Relaxed structures from a DFT study of Ta substituting for Al at the Σ5 (210)[001] symmetric tilt grain boundary in L12 Al3Sc

They can include metastable forms and reference structures, such as a clean host or a free molecule. Learned potentials proposed many of the starting structures, and made any amorphous part.

A periodic cell (Al80Sc27Ta), relaxed in r2SCAN:
108
Lattice="12.2598 0 0 0 12.2598 0 0 0 12.2598" pbc="T T T"
Al 6.13 2.043 0.003
Al 2.056 6.128 0.008
Al 10.205 6.129 0.006
Sc 0 8.173 0.008
Sc 4.085 8.174 0.002
Sc 8.175 8.173 -0.001
Al 2.055 10.218 0.006
Al 10.206 10.218 0.006
Al 2.014 2.043 0.059
Al 10.245 2.044 0.06
Al 6.13 0.002 2.044
Al 2.012 0.063 2.045
Al 10.248 0.064 2.043
Ta 0.001 2.043 2.044
Al 4.085 2.044 2.045
Al 8.177 2.043 2.042
Al 2.013 4.022 2.044
Al 10.249 4.024 2.042
Al 6.132 4.085 2.044
Al 0.001 6.125 2.043
Al 4.083 6.123 2.044
Al 8.179 6.123 2.044
Al 2.05 8.174 2.044
Al 6.131 8.173 2.044
Al 10.212 8.172 2.043
Al 0.001 10.221 2.044
Al 4.083 10.224 2.043
Al 8.179 10.224 2.044
Al 2.016 2.043 4.027
Al 10.247 2.044 4.029
Al 6.132 2.043 4.085
Sc 0.001 4.128 4.13
Sc 4.105 4.093 4.093
Sc 8.159 4.093 4.092
Al 2.056 6.129 4.082
Al 6.131 6.135 4.089
Al 10.206 6.129 4.081
Sc 0.002 8.173 4.08
Sc 4.086 8.173 4.088
Sc 8.176 8.173 4.086
Al 2.056 10.218 4.082
Al 6.131 10.211 4.09
Al 10.206 10.218 4.08
Sc 0.001 12.219 4.129
Sc 4.104 12.253 4.093
Sc 8.158 12.254 4.093
Al 2.056 0.008 6.129
Al 10.206 0.006 6.13
Al 0.001 2.044 6.128
Al 4.084 2.043 6.124
Al 8.178 2.043 6.123
Al 2.057 4.078 6.13
Al 6.131 4.088 6.136
Al 10.206 4.08 6.129
Al 0.002 6.139 6.14
Al 4.091 6.132 6.133
Al 8.171 6.133 6.134
Al 2.043 8.173 6.13
Al 6.132 8.173 6.133
Al 10.219 8.174 6.13
Al 0.002 10.208 6.14
Al 4.09 10.214 6.134
Al 8.17 10.213 6.133
Al 6.131 12.258 6.137
Sc 0.002 0.006 8.174
Sc 4.085 0.001 8.174
Sc 8.175 0 8.173
Al 2.052 2.044 8.174
Al 6.131 2.043 8.174
Al 10.21 2.043 8.173
Sc 0 4.081 8.173
Sc 4.087 4.087 8.174
Sc 8.176 4.086 8.173
Al 2.045 6.13 8.173
Al 6.131 6.131 8.175
Al 10.217 6.131 8.175
Sc 0.001 8.173 8.174
Sc 4.087 8.173 8.172
Sc 8.174 8.173 8.175
Al 2.045 10.216 8.172
Al 6.13 10.216 8.173
Al 10.217 10.217 8.174
Al 2.055 0.006 10.218
Al 6.13 -0.001 10.211
Al 10.205 0.008 10.217
Al 0.001 2.043 10.219
Al 4.083 2.044 10.224
Al 8.178 2.043 10.223
Al 2.056 4.08 10.217
Al 6.13 4.089 10.21
Al 10.205 4.079 10.218
Al 0 6.139 10.207
Al 4.092 6.133 10.214
Al 8.171 6.133 10.213
Al 2.043 8.173 10.217
Al 6.13 8.173 10.215
Al 10.218 8.173 10.217
Al 0 10.207 10.208
Al 4.091 10.214 10.213
Al 8.171 10.214 10.214
Sc 0.001 4.128 12.218
Sc 0.001 12.218 12.217
Sc 4.103 4.093 12.254
Sc 8.157 4.094 12.254
Al 6.13 6.135 12.257
Al 6.13 10.211 12.258
Sc 4.102 12.254 12.255
Sc 8.156 12.254 12.254

A periodic cell (Al125Sc42Ta), relaxed in r2SCAN with the first 24 atoms held:
168
Lattice="12.2598 0 0 0 9.1379 0 0 0 26.415" pbc="T T T"
Al 2.043 1.541 0.216
Al 6.13 1.541 0.216
Al 10.217 1.541 0.216
Sc 0 8.482 0.871
Sc 4.087 8.482 0.871
Sc 8.173 8.482 0.871
Al 2.043 4.019 1.262
Al 6.13 4.019 1.262
Al 10.217 4.019 1.262
Al 0 2.273 1.929
Al 4.087 2.273 1.929
Al 8.173 2.273 1.929
Al 0 6.841 24.487
Al 4.087 6.841 24.487
Al 8.173 6.841 24.487
Al 2.043 8.588 25.153
Al 6.13 8.588 25.153
Al 10.217 8.588 25.153
Sc 0 3.913 25.544
Sc 4.087 3.913 25.544
Sc 8.173 3.913 25.544
Al 2.043 6.11 26.199
Al 6.13 6.11 26.199
Al 10.217 6.11 26.199
Al 2.045 6.925 2.255
Al 6.13 6.923 2.256
Al 10.217 6.924 2.254
Al 2.045 0.46 2.86
Al 6.13 0.461 2.864
Al 10.217 0.461 2.86
Sc 0 5.029 2.967
Sc 4.089 5.027 2.973
Sc 8.171 5.027 2.972
Al -0.001 7.795 3.826
Al 4.085 7.794 3.831
Al 8.173 7.793 3.83
Al 2.043 3.199 3.879
Al 6.129 3.2 3.886
Al 10.215 3.199 3.879
Sc -0.001 1.384 4.741
Sc 4.087 1.384 4.748
Sc 8.17 1.384 4.748
Al 2.043 5.928 4.812
Al 6.129 5.926 4.817
Al 10.216 5.926 4.812
Al 2.042 8.679 5.641
Al 10.215 8.68 5.642
Al -0.001 4.112 5.683
Al 4.091 4.11 5.709
Al 8.166 4.109 5.708
Al 6.129 8.685 5.66
Al 2.057 2.274 6.603
Al 6.129 2.284 6.606
Al 10.201 2.274 6.603
Sc -0.001 6.853 6.614
Sc 4.085 6.856 6.609
Sc 8.173 6.855 6.61
Al 0 0.454 7.486
Al 4.083 0.458 7.516
Al 8.175 0.457 7.516
Al 2.058 5.024 7.564
Al 6.13 5.02 7.559
Al 10.202 5.024 7.562
Sc -0.001 3.196 8.37
Al 2.057 7.797 8.397
Al 6.129 7.777 8.408
Al 10.201 7.797 8.396
Sc 4.102 3.18 8.456
Sc 8.157 3.181 8.456
Al 6.13 1.367 9.342
Al 2.003 1.399 9.364
Al 10.255 1.399 9.365
Al -0.001 5.874 9.381
Al 4.09 5.9 9.389
Al 8.168 5.901 9.387
Sc -0.001 8.62 10.218
Al 6.129 4.097 10.349
Sc 4.084 8.675 10.262
Sc 8.172 8.675 10.262
Al 2.002 4.052 10.372
Al 10.257 4.052 10.372
Al 2.058 6.755 10.948
Al 10.197 6.755 10.948
Al 6.128 6.774 10.952
Ta 12.259 2.3 11.189
Al 4.072 2.304 11.297
Al 8.187 2.303 11.296
Al 1.994 0.62 11.936
Al 6.129 0.583 11.944
Al 10.263 0.62 11.936
Sc 4.105 5.219 12.35
Sc 8.156 5.221 12.349
Sc 12.258 5.256 12.373
Al 1.924 3.048 12.967
Al 6.128 3.044 12.989
Al 10.335 3.049 12.966
Al 2.076 7.637 13.407
Al 6.129 7.618 13.406
Al 10.183 7.636 13.406
Sc 12.258 0.749 14.05
Sc 4.094 0.702 14.066
Sc 8.163 0.702 14.068
Al 6.13 5.141 14.474
Al 2.06 5.157 14.461
Al 10.201 5.156 14.462
Al -0.001 6.896 15.107
Al 4.083 6.891 15.129
Al 8.174 6.891 15.128
Al 2.055 2.248 15.461
Al 6.13 2.248 15.466
Al 10.204 2.248 15.46
Al 2.047 8.713 16.06
Al 6.13 8.707 16.058
Al 10.214 8.713 16.061
Sc -0.001 4.144 16.178
Sc 4.091 4.145 16.192
Sc 8.169 4.143 16.193
Al -0.001 1.376 17.028
Al 4.083 1.372 17.035
Al 8.176 1.372 17.036
Al 2.044 5.967 17.082
Al 6.131 5.966 17.096
Al 10.217 5.966 17.084
Sc 0 7.777 17.942
Sc 4.088 7.776 17.95
Sc 8.172 7.777 17.949
Al 2.043 3.233 18.017
Al 6.13 3.236 18.026
Al 10.216 3.233 18.017
Al 2.042 0.473 18.854
Al 6.13 0.473 18.856
Al 10.218 0.473 18.854
Al -0.001 5.05 18.91
Al 4.083 5.049 18.918
Al 8.174 5.049 18.917
Sc 0 2.304 19.811
Sc 4.086 2.302 19.813
Sc 8.173 2.303 19.813
Al 2.041 6.874 19.808
Al 6.129 6.873 19.813
Al 10.216 6.874 19.808
Al -0.001 8.696 20.705
Al 4.085 8.696 20.708
Al 8.174 8.696 20.707
Al 2.042 4.13 20.767
Al 6.129 4.132 20.768
Al 10.215 4.131 20.766
Al 2.042 1.369 21.603
Al 6.129 1.368 21.603
Al 10.217 1.369 21.603
Sc -0.001 5.965 21.669
Sc 4.085 5.967 21.67
Sc 8.173 5.967 21.671
Al 2.041 7.779 22.531
Al 6.128 7.779 22.531
Al 10.215 7.779 22.531
Al 4.086 3.233 22.588
Al 8.173 3.233 22.587
Al 12.259 3.233 22.588
Sc -0.001 0.462 23.443
Sc 4.086 0.463 23.445
Sc 8.173 0.463 23.444
Al 2.041 5.034 23.553
Al 6.128 5.035 23.553
Al 10.214 5.034 23.552
Al 2.042 2.36 24.162
Al 6.129 2.362 24.162
Al 10.215 2.361 24.162

A periodic cell (Al125Sc42Ta), relaxed in r2SCAN with the first 24 atoms held:
168
Lattice="12.2598 0 0 0 9.1379 0 0 0 26.415" pbc="T T T"
Al 2.043 1.541 0.216
Al 6.13 1.541 0.216
Al 10.217 1.541 0.216
Sc 0 8.482 0.871
Sc 4.087 8.482 0.871
Sc 8.173 8.482 0.871
Al 2.043 4.019 1.262
Al 6.13 4.019 1.262
Al 10.217 4.019 1.262
Al 0 2.273 1.929
Al 4.087 2.273 1.929
Al 8.173 2.273 1.929
Al 0 6.841 24.487
Al 4.087 6.841 24.487
Al 8.173 6.841 24.487
Al 2.043 8.588 25.153
Al 6.13 8.588 25.153
Al 10.217 8.588 25.153
Sc 0 3.913 25.544
Sc 4.087 3.913 25.544
Sc 8.173 3.913 25.544
Al 2.043 6.11 26.199
Al 6.13 6.11 26.199
Al 10.217 6.11 26.199
Al 2.044 6.923 2.257
Al 6.131 6.926 2.257
Al 10.219 6.926 2.257
Al 2.044 0.46 2.859
Al 6.13 0.464 2.861
Al 10.217 0.464 2.861
Sc 0.001 5.029 2.979
Sc 4.086 5.029 2.978
Sc 8.173 5.029 2.974
Al 0.001 7.797 3.829
Al 4.085 7.797 3.83
Al 8.172 7.798 3.831
Al 2.042 3.197 3.879
Al 6.126 3.203 3.885
Al 10.217 3.204 3.886
Sc 0 1.388 4.747
Sc 4.085 1.388 4.748
Sc 8.172 1.39 4.748
Al 2.044 5.927 4.826
Al 6.128 5.932 4.817
Al 10.218 5.931 4.816
Al 2.043 8.683 5.65
Al 0.01 4.119 5.711
Al 4.074 4.119 5.711
Al 8.171 4.117 5.711
Al 6.129 8.691 5.654
Al 10.215 8.691 5.654
Al 2.043 2.281 6.595
Al 6.134 2.283 6.6
Al 10.21 2.282 6.599
Sc 0.002 6.862 6.608
Sc 4.083 6.862 6.609
Sc 8.173 6.862 6.607
Al 0.011 0.449 7.518
Al 4.074 0.449 7.519
Al 8.173 0.46 7.51
Al 6.129 5.039 7.568
Al 10.217 5.039 7.569
Al 2.042 5.006 7.662
Sc 4.122 3.161 8.433
Sc 12.224 3.161 8.432
Al 2.042 7.786 8.418
Al 6.124 7.785 8.402
Al 10.221 7.785 8.402
Sc 8.173 3.188 8.466
Al 2.044 1.41 9.334
Al 6.133 1.367 9.337
Al 10.212 1.367 9.336
Al 0.054 5.861 9.42
Al 4.031 5.86 9.423
Al 8.172 5.922 9.375
Al 6.131 4.115 10.349
Al 10.214 4.114 10.349
Sc 0.002 8.676 10.268
Sc 4.082 8.675 10.268
Sc 8.172 8.687 10.254
Ta 2.041 4.026 10.399
Al 2.04 6.71 10.938
Al 6.118 6.779 10.932
Al 10.224 6.779 10.93
Al 8.171 2.321 11.288
Al 4.084 2.352 11.282
Al 12.259 2.352 11.283
Al 2.043 0.649 11.938
Al 6.122 0.608 11.946
Al 10.223 0.609 11.946
Sc 8.173 5.26 12.335
Sc 4.106 5.292 12.39
Sc 12.238 5.294 12.393
Al 2.043 3.09 12.995
Al 6.13 3.058 13.013
Al 10.208 3.06 13.011
Al 2.045 7.637 13.388
Al 6.142 7.624 13.395
Al 10.206 7.624 13.393
Sc 4.095 0.654 14.087
Sc 8.173 0.7 14.071
Sc 12.25 0.657 14.086
Al 2.044 5.185 14.495
Al 6.146 5.16 14.478
Al 10.201 5.16 14.479
Al 4.095 6.89 15.127
Al 8.172 6.891 15.139
Al 12.251 6.89 15.126
Al 2.043 2.232 15.432
Al 6.133 2.22 15.471
Al 10.214 2.221 15.47
Al 2.045 8.691 16.047
Al 6.137 8.69 16.065
Al 10.213 8.691 16.066
Sc 4.088 4.13 16.163
Sc 8.174 4.124 16.187
Sc 12.258 4.131 16.164
Al 0.002 1.363 17.029
Al 4.083 1.363 17.029
Al 8.174 1.353 17.039
Al 2.044 5.953 17.095
Al 6.131 5.956 17.091
Al 10.217 5.955 17.094
Sc 0 7.772 17.948
Sc 4.086 7.773 17.948
Al 2.043 3.224 18.005
Al 6.128 3.225 18.018
Al 10.219 3.226 18.019
Sc 8.173 7.764 17.957
Al 2.043 0.468 18.85
Al 6.129 0.466 18.852
Al 10.218 0.466 18.853
Al 0.003 5.039 18.907
Al 4.081 5.039 18.906
Al 8.173 5.038 18.913
Sc 0.002 2.296 19.806
Sc 4.083 2.295 19.806
Sc 8.173 2.297 19.811
Al 2.043 6.868 19.807
Al 6.127 6.866 19.81
Al 10.218 6.866 19.81
Al 4.088 8.691 20.706
Al 8.173 8.69 20.708
Al 12.258 8.691 20.706
Al 2.042 4.125 20.763
Al 6.127 4.124 20.766
Al 10.217 4.124 20.765
Al 2.043 1.366 21.599
Al 6.128 1.365 21.601
Al 10.216 1.365 21.601
Sc 0.001 5.961 21.666
Sc 4.084 5.961 21.666
Sc 8.172 5.962 21.667
Al 2.042 7.775 22.531
Al 6.127 7.774 22.531
Al 10.215 7.774 22.531
Al 0 3.23 22.584
Al 4.085 3.229 22.584
Al 8.172 3.23 22.586
Sc 0 0.461 23.44
Sc 4.086 0.461 23.441
Sc 8.173 0.461 23.441
Al 2.04 5.032 23.551
Al 6.127 5.033 23.552
Al 10.213 5.032 23.551
Al 2.042 2.36 24.161
Al 6.128 2.359 24.16
Al 10.216 2.359 24.16

A periodic cell (Al125Sc42Ta), relaxed in r2SCAN with the first 24 atoms held:
168
Lattice="12.2598 0 0 0 9.1379 0 0 0 26.415" pbc="T T T"
Al 2.043 1.541 0.216
Al 6.13 1.541 0.216
Al 10.217 1.541 0.216
Sc 0 8.482 0.871
Sc 4.087 8.482 0.871
Sc 8.173 8.482 0.871
Al 2.043 4.019 1.262
Al 6.13 4.019 1.262
Al 10.217 4.019 1.262
Al 0 2.273 1.929
Al 4.087 2.273 1.929
Al 8.173 2.273 1.929
Al 0 6.841 24.487
Al 4.087 6.841 24.487
Al 8.173 6.841 24.487
Al 2.043 8.588 25.153
Al 6.13 8.588 25.153
Al 10.217 8.588 25.153
Sc 0 3.913 25.544
Sc 4.087 3.913 25.544
Sc 8.173 3.913 25.544
Al 2.043 6.11 26.199
Al 6.13 6.11 26.199
Al 10.217 6.11 26.199
Al 2.045 6.925 2.256
Al 6.13 6.927 2.257
Al 10.217 6.928 2.257
Al 2.043 0.462 2.861
Al 6.132 0.463 2.861
Al 10.214 0.463 2.86
Sc 0 5.026 2.97
Sc 4.086 5.027 2.972
Sc 8.173 5.028 2.968
Al 0.002 7.796 3.83
Al 4.083 7.796 3.83
Al 8.172 7.796 3.832
Al 2.041 3.197 3.894
Al 6.129 3.201 3.883
Al 10.214 3.2 3.881
Sc 4.088 1.384 4.741
Sc 12.256 1.384 4.74
Sc 8.171 1.387 4.754
Al 2.043 5.931 4.808
Al 6.129 5.929 4.812
Al 10.216 5.93 4.812
Al 0.003 4.106 5.694
Al 4.08 4.106 5.696
Al 8.171 4.117 5.707
Al 2.043 8.693 5.66
Al 6.119 8.694 5.664
Al 10.225 8.695 5.665
Al 6.126 2.278 6.602
Al 10.217 2.277 6.601
Sc 0.002 6.85 6.601
Sc 4.082 6.85 6.601
Sc 8.172 6.87 6.604
Al 2.042 2.247 6.679
Al 8.173 0.463 7.513
Al 6.143 5.038 7.548
Al 10.201 5.039 7.549
Al 0.064 0.481 7.563
Al 4.019 0.482 7.562
Al 2.042 5.039 7.567
Sc 4.136 3.234 8.439
Sc 12.206 3.236 8.437
Al 6.122 7.794 8.403
Al 10.221 7.795 8.403
Al 2.042 7.877 8.425
Sc 8.172 3.185 8.467
Al 6.126 1.377 9.338
Al 10.221 1.375 9.337
Ta 2.04 1.416 9.392
Al 4.089 5.931 9.38
Al 8.171 5.923 9.374
Al 12.254 5.93 9.38
Al 2.04 4.07 10.341
Sc 12.232 8.647 10.328
Sc 4.113 8.65 10.327
Sc 8.171 8.703 10.26
Al 6.127 4.115 10.361
Al 10.214 4.115 10.36
Al 2.042 6.742 10.923
Al 6.15 6.771 10.953
Al 10.189 6.772 10.953
Al 0.044 2.314 11.249
Al 4.039 2.316 11.247
Al 8.171 2.329 11.298
Al 2.041 0.623 11.962
Al 6.13 0.624 11.968
Al 10.214 0.623 11.967
Sc 8.171 5.217 12.341
Sc 4.088 5.272 12.356
Sc 12.256 5.278 12.357
Al 2.042 3.079 13.016
Al 6.089 3.07 12.996
Al 10.246 3.069 12.997
Al 2.041 7.634 13.381
Al 6.12 7.638 13.403
Al 10.225 7.638 13.404
Sc 4.086 0.696 14.107
Sc 8.172 0.71 14.084
Sc 12.257 0.696 14.107
Al 2.043 5.182 14.478
Al 6.131 5.162 14.473
Al 10.214 5.162 14.473
Al 0 6.903 15.134
Al 4.083 6.905 15.133
Al 8.171 6.905 15.121
Al 2.041 2.247 15.483
Al 6.13 2.255 15.467
Al 10.215 2.254 15.467
Al 2.043 8.712 16.073
Al 6.13 8.713 16.064
Al 10.218 8.713 16.066
Sc 0.002 4.145 16.176
Sc 4.083 4.146 16.175
Sc 8.172 4.15 16.18
Al 4.087 1.379 17.046
Al 8.173 1.38 17.038
Al 12.256 1.378 17.046
Al 2.043 5.974 17.092
Al 6.129 5.972 17.09
Al 10.219 5.971 17.091
Sc 8.172 7.785 17.948
Al 2.042 3.238 18.022
Al 6.128 3.244 18.023
Al 10.216 3.243 18.022
Sc 4.086 7.784 17.952
Sc 12.258 7.784 17.953
Al 2.042 0.48 18.86
Al 6.129 0.48 18.857
Al 10.216 0.48 18.858
Al 0 5.052 18.912
Al 4.082 5.053 18.912
Al 8.172 5.054 18.912
Sc 4.087 2.308 19.817
Sc 8.172 2.309 19.813
Sc 12.257 2.308 19.817
Al 2.042 6.877 19.812
Al 6.128 6.878 19.809
Al 10.216 6.877 19.81
Al 0.001 8.701 20.711
Al 4.085 8.7 20.711
Al 8.173 8.7 20.709
Al 2.042 4.136 20.768
Al 6.128 4.135 20.767
Al 10.215 4.135 20.767
Al 2.042 1.373 21.604
Al 6.129 1.373 21.605
Al 10.214 1.373 21.605
Sc -0.001 5.97 21.669
Sc 4.085 5.97 21.669
Sc 8.172 5.971 21.668
Al 2.041 7.781 22.533
Al 6.128 7.781 22.532
Al 10.214 7.781 22.533
Al 4.087 3.236 22.588
Al 8.171 3.236 22.588
Al 12.258 3.238 22.589
Sc -0.001 0.467 23.443
Sc 4.086 0.465 23.443
Sc 8.172 0.465 23.446
Al 2.041 5.038 23.554
Al 6.128 5.037 23.553
Al 10.214 5.037 23.553
Al 2.043 2.363 24.161
Al 6.129 2.363 24.161
Al 10.215 2.365 24.161

A periodic cell (Al125Sc42Ta), relaxed in r2SCAN with the first 24 atoms held:
168
Lattice="12.2598 0 0 0 9.1379 0 0 0 26.415" pbc="T T T"
Al 2.043 1.541 0.216
Al 6.13 1.541 0.216
Al 10.217 1.541 0.216
Sc 0 8.482 0.871
Sc 4.087 8.482 0.871
Sc 8.173 8.482 0.871
Al 2.043 4.019 1.262
Al 6.13 4.019 1.262
Al 10.217 4.019 1.262
Al 0 2.273 1.929
Al 4.087 2.273 1.929
Al 8.173 2.273 1.929
Al 0 6.841 24.487
Al 4.087 6.841 24.487
Al 8.173 6.841 24.487
Al 2.043 8.588 25.153
Al 6.13 8.588 25.153
Al 10.217 8.588 25.153
Sc 0 3.913 25.544
Sc 4.087 3.913 25.544
Sc 8.173 3.913 25.544
Al 2.043 6.11 26.199
Al 6.13 6.11 26.199
Al 10.217 6.11 26.199
Al 2.047 6.918 2.256
Al 6.131 6.925 2.255
Al 10.216 6.918 2.256
Al 2.044 0.462 2.863
Al 6.131 0.46 2.866
Al 10.216 0.461 2.862
Sc 0 5.023 2.978
Sc 4.087 5.026 2.976
Sc 8.174 5.024 2.975
Al -0.001 7.798 3.816
Al 4.089 7.794 3.828
Al 8.17 7.793 3.828
Al 2.043 3.193 3.878
Al 6.128 3.199 3.889
Al 10.213 3.194 3.877
Sc 12.258 1.389 4.749
Sc 4.085 1.384 4.75
Sc 8.173 1.384 4.751
Al 2.056 5.913 4.817
Al 6.13 5.927 4.809
Al 10.204 5.913 4.817
Al -0.001 4.106 5.708
Al 4.081 4.111 5.714
Al 8.176 4.112 5.714
Al 2.053 8.687 5.663
Al 6.13 8.686 5.653
Al 10.206 8.685 5.661
Sc -0.001 6.866 6.546
Al 2.054 2.292 6.598
Al 6.129 2.274 6.606
Al 10.205 2.293 6.599
Sc 4.098 6.854 6.597
Sc 8.162 6.853 6.597
Al 0 0.438 7.495
Al 4.086 0.444 7.512
Al 8.175 0.443 7.51
Al 2.008 5.036 7.604
Al 6.13 5.026 7.566
Al 10.251 5.035 7.605
Sc -0.001 3.11 8.443
Al 2.003 7.718 8.428
Al 10.255 7.718 8.427
Al 6.13 7.775 8.405
Sc 4.1 3.173 8.459
Sc 8.158 3.172 8.458
Al 2.066 1.359 9.325
Al 6.13 1.367 9.329
Al 10.193 1.359 9.324
Ta -0.001 5.898 9.375
Al 4.085 5.915 9.382
Al 8.174 5.915 9.382
Al 6.127 4.117 10.34
Al 2.004 4.152 10.303
Al 10.251 4.152 10.301
Sc -0.001 8.717 10.276
Sc 4.095 8.686 10.263
Sc 8.165 8.686 10.264
Al 2.017 6.772 10.939
Al 6.128 6.778 10.939
Al 10.241 6.772 10.938
Al -0.001 2.323 11.279
Al 4.083 2.325 11.273
Al 8.175 2.325 11.273
Al 6.13 0.588 11.95
Al 2.054 0.587 11.954
Al 10.207 0.587 11.955
Sc 4.106 5.243 12.35
Sc 8.152 5.244 12.351
Sc 0 5.273 12.385
Al 2.046 3.063 12.988
Al 6.127 3.05 12.995
Al 10.211 3.064 12.987
Al 2.088 7.627 13.419
Al 6.132 7.619 13.404
Al 10.172 7.626 13.417
Sc 0 0.674 14.077
Sc 4.096 0.716 14.072
Sc 8.164 0.717 14.072
Al 6.131 5.146 14.475
Al 2.064 5.159 14.472
Al 10.197 5.159 14.472
Al -0.001 6.897 15.121
Al 4.096 6.892 15.139
Al 8.165 6.892 15.14
Al 2.041 2.243 15.46
Al 6.13 2.246 15.468
Al 10.219 2.244 15.458
Al 2.049 8.702 16.059
Al 6.132 8.706 16.067
Al 10.215 8.702 16.059
Sc 0 4.148 16.17
Sc 4.091 4.138 16.193
Sc 8.17 4.138 16.193
Al 0 1.37 17.03
Al 4.085 1.369 17.034
Al 8.176 1.369 17.035
Al 2.046 5.963 17.093
Al 6.132 5.962 17.099
Al 10.216 5.964 17.093
Sc 0 7.775 17.944
Al 2.041 3.235 18.017
Al 6.13 3.236 18.027
Al 10.219 3.236 18.017
Sc 4.088 7.775 17.953
Sc 8.173 7.775 17.954
Al 2.042 0.471 18.853
Al 6.131 0.473 18.857
Al 10.219 0.471 18.853
Al -0.001 5.047 18.912
Al 4.084 5.046 18.919
Al 8.174 5.047 18.919
Sc 0 2.301 19.808
Sc 4.084 2.301 19.809
Sc 8.175 2.301 19.809
Al 2.042 6.871 19.81
Al 6.13 6.872 19.814
Al 10.218 6.871 19.81
Al 0 8.694 20.707
Al 4.087 8.695 20.709
Al 8.174 8.695 20.709
Al 2.042 4.13 20.767
Al 6.129 4.13 20.768
Al 10.217 4.13 20.766
Al 2.042 1.369 21.602
Al 6.13 1.369 21.603
Al 10.217 1.369 21.603
Sc -0.001 5.966 21.669
Sc 4.086 5.966 21.672
Sc 8.173 5.966 21.671
Al 2.041 7.778 22.532
Al 6.129 7.779 22.532
Al 10.216 7.778 22.532
Al -0.001 3.234 22.586
Al 4.086 3.233 22.587
Al 8.173 3.233 22.587
Sc 0 0.463 23.443
Sc 4.086 0.463 23.443
Sc 8.174 0.463 23.443
Al 2.04 5.035 23.553
Al 6.127 5.034 23.554
Al 10.215 5.035 23.553
Al 2.043 2.361 24.16
Al 6.13 2.361 24.161
Al 10.216 2.361 24.16
